Relaxed structures: P63/mmc Co(10-10) on C2/m As2Te3(100)

4 cells of Co(10-10) on 1 of As2Te3(100), with [0001] along [010]; the film is strained by +1.6% and +0.5% in the plane and −1.1% along its normal. The learned potential PET-MAD placed the film on the substrate, for up to three pairs of terminations. DFT then relaxed up to 6 Å on each side of the interface, with the rest of the substrate held and the rest of the film rigid, and the same atoms of each slab alone.

The interface (As16Co48Te24), relaxed in r2SCAN+rVV10:
88
Lattice="4.0217 0 0 0 10.0225 0 0 0 53.76" pbc="T T F"
Te 2.009 5.13 6.564
As 4.021 6.503 7.764
Te 4.013 1.828 7.978
As 2.002 3.485 9.104
Te 2.004 8.779 9.412
Te 4.019 5.363 10.128
As 4.012 0.605 10.44
Te 2.004 2.265 11.559
As 2.011 7.554 11.735
Te 0 8.959 12.942
Te 0 4.615 13.933
As 2.011 6.02 15.14
Te 2.011 1.298 15.316
As 0 2.949 16.425
Te 0 8.182 16.695
Te 2.011 4.8 17.483
As 2.011 0.011 17.753
Te 0 1.662 18.862
As 0 6.962 19.037
Te 2.011 8.367 20.244
Te 2.011 4.023 21.236
As 0 5.428 22.443
Te 0 0.706 22.619
As 2.011 2.357 23.728
Te 2.011 7.59 23.998
Te 0 4.208 24.785
As 0 9.442 25.055
Te 2.011 1.07 26.164
As 2.011 6.37 26.34
Te 0 7.775 27.547
Te 0 3.431 28.539
As 1.73 5.155 29.634
Te 1.972 0.22 29.729
As 3.786 2.057 30.808
Te 0.093 6.865 31.201
Te 1.992 3.837 31.891
As 1.849 8.712 31.883
Te 0.042 9.951 33.928
As 3.552 2.742 34.54
Te 2.984 6.262 34.471
Co 1.137 1.216 35.898
Co 1.068 8.665 35.946
Co 1.127 3.671 36.027
Co 1.011 6.175 36.049
Co 3.096 9.928 36.638
Co 3.077 2.372 36.748
Co 3.096 4.873 36.669
Co 3.062 7.487 36.71
Co 1.084 9.948 38.01
Co 1.073 2.419 38.082
Co 1.069 4.929 38.123
Co 1.055 7.452 38.111
Co 3.088 6.177 38.742
Co 3.068 1.144 38.795
Co 3.074 3.672 38.78
Co 3.084 8.708 38.77
Co 1.067 1.167 40.198
Co 1.069 3.672 40.219
Co 1.073 6.192 40.212
Co 1.07 8.705 40.202
Co 3.075 2.419 40.89
Co 3.078 4.936 40.881
Co 3.079 7.439 40.874
Co 3.075 9.937 40.902
Co 1.069 2.429 42.309
Co 1.069 4.934 42.309
Co 1.069 7.44 42.309
Co 1.069 9.946 42.309
Co 3.08 1.176 43.013
Co 3.08 3.682 43.013
Co 3.08 6.187 43.013
Co 3.08 8.693 43.013
Co 1.069 1.176 44.421
Co 1.069 3.682 44.421
Co 1.069 6.187 44.421
Co 1.069 8.693 44.421
Co 3.08 2.429 45.124
Co 3.08 4.934 45.124
Co 3.08 7.44 45.124
Co 3.08 9.946 45.124
Co 1.069 2.429 46.532
Co 1.069 4.934 46.532
Co 1.069 7.44 46.532
Co 1.069 9.946 46.532
Co 3.08 1.176 47.236
Co 3.08 3.682 47.236
Co 3.08 6.187 47.236
Co 3.08 8.693 47.236

The strained slab of P63/mmc Co(10-10) alone (Co48), relaxed in r2SCAN+rVV10:
48
Lattice="4.0217 0 0 0 10.0225 0 0 0 25.6" pbc="T T F"
Co 1.063 1.174 7.269
Co 1.063 3.68 7.269
Co 1.063 6.185 7.269
Co 1.063 8.691 7.269
Co 3.074 2.427 7.844
Co 3.074 4.933 7.844
Co 3.074 7.438 7.844
Co 3.074 9.944 7.844
Co 1.063 2.427 9.294
Co 1.063 4.933 9.294
Co 1.063 7.438 9.294
Co 1.063 9.944 9.294
Co 3.074 1.174 9.951
Co 3.074 3.68 9.951
Co 3.074 6.185 9.951
Co 3.074 8.691 9.951
Co 1.063 1.174 11.414
Co 1.063 3.68 11.414
Co 1.063 6.185 11.414
Co 1.063 8.691 11.414
Co 3.074 2.427 12.075
Co 3.074 4.933 12.075
Co 3.074 7.438 12.075
Co 3.074 9.944 12.075
Co 1.063 2.427 13.504
Co 1.063 4.933 13.504
Co 1.063 7.438 13.504
Co 1.063 9.944 13.504
Co 3.074 1.174 14.208
Co 3.074 3.68 14.208
Co 3.074 6.185 14.208
Co 3.074 8.691 14.208
Co 1.063 1.174 15.615
Co 1.063 3.68 15.615
Co 1.063 6.185 15.615
Co 1.063 8.691 15.615
Co 3.074 2.427 16.319
Co 3.074 4.933 16.319
Co 3.074 7.438 16.319
Co 3.074 9.944 16.319
Co 1.063 2.427 17.727
Co 1.063 4.933 17.727
Co 1.063 7.438 17.727
Co 1.063 9.944 17.727
Co 3.074 1.174 18.431
Co 3.074 3.68 18.431
Co 3.074 6.185 18.431
Co 3.074 8.691 18.431
